Relaxed surfaces of NaSbSr3O6 (R-3c)

Miller indices refer to the conventional cell with roughly a = 9.7 Å, c = 11.6 Å. A slab's termination, or an adsorbate's site, needn't be the most stable one. Unless it was free, the lattice is the bulk crystal's, which may come from another functional.

A (11-20) slab (6 Na, 36 O, 6 Sb and 18 Sr atoms), relaxed in r2SCAN:
66
Lattice="6.8411 0 0 -0.2974 9.5644 0 0 0 28.6088" pbc="T T F"
O 0.318 5.813 7.803
O 2.656 8.534 7.803
Sr 0.804 0.704 7.909
Sr 2.468 4.078 7.909
Sr 4.908 7.173 8.175
O 2.969 1.781 8.528
O 0.303 3.002 8.528
O 5.462 0.026 8.78
O 4.651 4.756 8.78
Na 5.056 2.391 9.299
Na 1.487 7.173 9.303
Sb 3.493 0.017 9.358
Sb 6.62 4.766 9.358
O 1.708 4.867 10.08
O 1.266 9.48 10.08
O 6.224 6.487 10.368
O 3.591 7.859 10.368
Sr 1.636 2.391 10.909
O 3.989 1.034 11.013
O 6.124 3.748 11.013
Sr 3.931 5.483 11.164
Sr 5.885 8.864 11.164
Sr 0.509 5.502 12.553
Sr 2.466 8.845 12.553
O 0.476 1.091 12.687
O 2.796 3.692 12.687
Sr 5.056 2.391 12.835
O 2.844 6.467 13.295
O 0.13 7.879 13.295
O 5.176 4.88 13.679
O 4.64 9.466 13.679
Sb 0 0 14.304
Na 1.636 2.391 14.32
Sb 3.272 4.782 14.304
Na 4.908 7.173 14.289
O 1.904 0.098 14.93
O 1.368 4.684 14.93
O 6.413 1.685 15.314
O 3.7 3.097 15.314
Sr 1.487 7.173 15.774
O 3.748 5.873 15.922
O 6.067 8.474 15.922
Sr 4.078 0.719 16.056
Sr 6.035 4.063 16.056
Sr 0.659 0.701 17.445
Sr 2.613 4.082 17.445
O 0.42 5.816 17.596
O 2.554 8.53 17.596
Sr 4.908 7.173 17.7
O 2.952 1.705 18.241
O 0.32 3.077 18.241
O 5.278 0.085 18.529
O 4.835 4.698 18.529
Na 5.056 2.391 19.306
Sb -0.077 4.799 19.251
Na 1.487 7.173 19.31
Sb 3.051 9.548 19.251
O 1.892 4.809 19.829
O 1.082 9.538 19.829
O 6.24 6.563 20.081
O 3.575 7.784 20.081
Sr 1.636 2.391 20.433
Sr 4.076 5.487 20.7
Sr 5.74 8.86 20.7
O 3.887 1.03 20.806
O 6.225 3.752 20.806

A (01-12) slab (6 Na, 36 O, 6 Sb and 18 Sr atoms), relaxed in r2SCAN:
66
Lattice="6.8411 0 0 0 9.7793 0 0 0 29.7466" pbc="T T F"
Na 1.955 9.556 7.628
Sr 1.549 3.532 7.994
O 0.525 5.915 8.448
O 3.746 8.625 8.479
O 2.619 1.58 8.892
O 6.345 3.281 9.047
Sr 5.961 8.013 9.477
Sr 2.612 6.668 9.61
O 1.368 9.084 9.893
Sb 3.289 0.016 10.04
O 4.834 5.603 10
Sb 6.7 4.935 10.075
O 1.837 4.268 10.222
O 5.145 0.626 10.265
Sr 4.032 3.131 10.694
Sr 0.474 1.663 10.762
O 0.36 6.533 11.203
O 3.728 8.183 11.242
O 2.789 1.028 11.703
O 6.283 3.919 11.762
Na 1.512 4.855 12.475
Sr 4.927 6.333 12.528
Sr 1.499 8.352 12.514
Na 4.869 9.778 12.503
O 0.123 0.984 13.177
O 3.575 3.903 13.174
O 2.653 6.523 13.809
O 6.076 8.143 13.816
Sr 2.451 1.734 14.122
Sr 5.875 3.175 14.139
O 4.629 0.62 14.768
O 1.22 4.251 14.752
Sb 6.544 0 14.873
Sb 3.123 4.89 14.873
O 5.026 5.528 14.994
O 1.617 9.159 14.979
Sr 0.372 6.605 15.608
Sr 3.796 8.045 15.625
O 0.17 1.637 15.931
O 3.594 3.256 15.937
O 2.671 5.877 16.572
O 6.123 8.795 16.569
Na 1.378 0.001 17.243
Sr 4.747 1.427 17.232
Sr 1.319 3.446 17.218
Na 4.734 4.924 17.272
O 6.804 5.861 17.985
O 3.457 8.752 18.044
O 2.518 1.596 18.505
O 5.886 3.247 18.543
Sr 5.772 8.116 18.984
Sr 2.214 6.648 19.053
O 4.409 5.511 19.525
O 1.101 9.153 19.482
O 1.412 4.176 19.747
Sb 6.387 4.845 19.672
Sb 2.957 9.763 19.707
O 4.878 0.696 19.853
Sr 3.635 3.111 20.136
Sr 0.286 1.767 20.27
O 6.743 6.498 20.7
O 3.627 8.199 20.854
O 2.5 1.154 21.267
O 5.721 3.864 21.299
Sr 4.698 6.247 21.753
Na 4.291 0.223 22.118

A (10-11) slab (4 Na, 24 O, 4 Sb and 12 Sr atoms), relaxed in r2SCAN with the first 16 atoms held:
44
Lattice="6.8411 0 0 -0.1487 6.8394 0 0 0 28.2516" pbc="T T F"
O 3.601 2.779 11.513
Sr 1.339 3.82 12.337
O 4.639 0.078 12.515
O 0.18 1.611 12.655
Sb 6.395 6.536 13.025
O 5.918 4.62 13.396
O 1.458 6.154 13.536
Sr 4.759 2.412 13.714
O 2.497 3.453 14.538
Na 1.339 1.368 14.735
Sr 3.641 5.809 14.735
O 6.121 0.164 14.932
Sr 0.22 4.765 15.756
O 3.397 1.144 15.934
O 4.879 3.559 16.074
Sb 2.974 3.04 16.444
Na 1.243 1.64 7.822
O 2.421 3.84 7.812
Sr 4.002 5.969 8.099
O 6.368 0.068 8.243
Sr 0.396 4.9 8.994
O 3.436 1.283 9.078
O 4.994 3.809 9.225
Sb 3.104 3.214 9.543
O 1.207 2.663 10.051
Sr 5.863 1.483 10.163
O 2.71 5.113 10.224
O -0.014 6.032 11.182
Sr 2.42 0.466 11.256
Na 4.742 4.851 11.316
O 1.085 2.505 16.9
Sr 5.758 1.309 17
O 2.546 4.906 17.052
O 6.661 5.993 17.852
Na 4.568 4.749 18.135
Sr 2.395 0.254 18.218
O 3.46 2.623 18.427
Sr 1.196 3.641 19.138
O 4.632 0.03 19.469
O 0.081 1.436 19.705
Sb 6.344 6.302 19.741
O 5.785 4.432 20.091
O 1.306 5.879 20.248
Sr 4.782 2.32 20.377

A (10-10) slab (8 Na, 48 O, 8 Sb and 24 Sr atoms), relaxed in r2SCAN:
88
Lattice="9.7793 0 0 0 11.5887 0 0 0 26.4825" pbc="T T F"
O 3.758 4.486 8.036
O 6.022 10.28 8.036
O 9.346 1.069 8.058
O 0.433 6.863 8.058
Na 5.041 2.757 8.539
Na 4.738 8.552 8.539
O 6.474 4.646 8.825
O 3.306 10.44 8.825
Sr 1.676 0.91 8.873
Sr 1.566 5.081 8.944
Sr 8.104 6.705 8.873
Sr 8.213 10.875 8.944
Sr 8.241 2.824 9.047
Sr 1.538 8.618 9.047
Sb 4.789 5.577 9.22
Sb 4.99 11.371 9.22
O 6.48 1.102 9.328
O 3.3 6.897 9.328
O 3.899 1.257 10
O 5.88 7.052 10
O 1.005 2.815 10.369
O 9.042 5.037 10.378
O 8.774 8.609 10.369
O 0.737 10.831 10.378
O 4.422 4.705 10.89
O 5.357 10.499 10.89
O 8.202 2.678 11.617
O 1.577 8.472 11.617
Na 9.778 0.963 11.815
Sb 0.038 3.858 11.787
Sr 6.703 4.806 11.765
Na 0.001 6.757 11.815
Sb 9.742 9.653 11.787
Sr 3.076 10.6 11.765
Sr 6.389 0.998 11.921
Sr 3.192 2.898 11.863
Sr 3.391 6.792 11.921
Sr 6.587 8.692 11.863
O 1.625 5.056 11.992
O 8.155 10.85 11.992
O 0.775 2.677 13.216
O 8.837 4.94 13.212
O 9.005 8.472 13.216
O 0.943 10.735 13.212
O 3.947 0.854 13.27
O 5.664 3.117 13.266
O 5.832 6.648 13.27
O 4.115 8.911 13.266
O 6.514 0.738 14.491
O 3.265 6.532 14.491
Sr 8.082 2.896 14.619
Sr 1.499 4.796 14.562
Sr 1.698 8.691 14.619
Sr 8.28 10.591 14.562
Sr 1.813 0.989 14.718
Sb 4.927 1.936 14.696
Na 4.888 4.831 14.667
Sr 7.966 6.783 14.718
Sb 4.852 7.73 14.696
Na 4.891 10.626 14.667
O 3.312 3.117 14.866
O 6.467 8.911 14.866
O 9.312 1.089 15.593
O 0.468 6.884 15.593
O 4.153 0.757 16.104
O 5.895 2.98 16.113
O 5.627 6.552 16.104
O 3.884 8.774 16.113
O 8.789 4.537 16.483
O 0.991 10.331 16.483
O 1.59 4.692 17.154
O 8.189 10.486 17.154
Sb 9.679 0.218 17.263
Sb 0.1 6.012 17.263
Sr 3.351 2.97 17.435
Sr 6.428 8.765 17.435
Sr 6.455 0.714 17.539
Sr 3.324 6.508 17.539
Sr 6.565 4.884 17.609
Sr 3.214 10.678 17.609
O 1.584 1.149 17.657
O 8.195 6.943 17.657
Na 0.152 3.037 17.944
Na 9.628 8.831 17.944
O 8.647 1.308 18.447
O 4.457 4.725 18.425
O 1.132 7.103 18.447
O 5.323 10.52 18.425
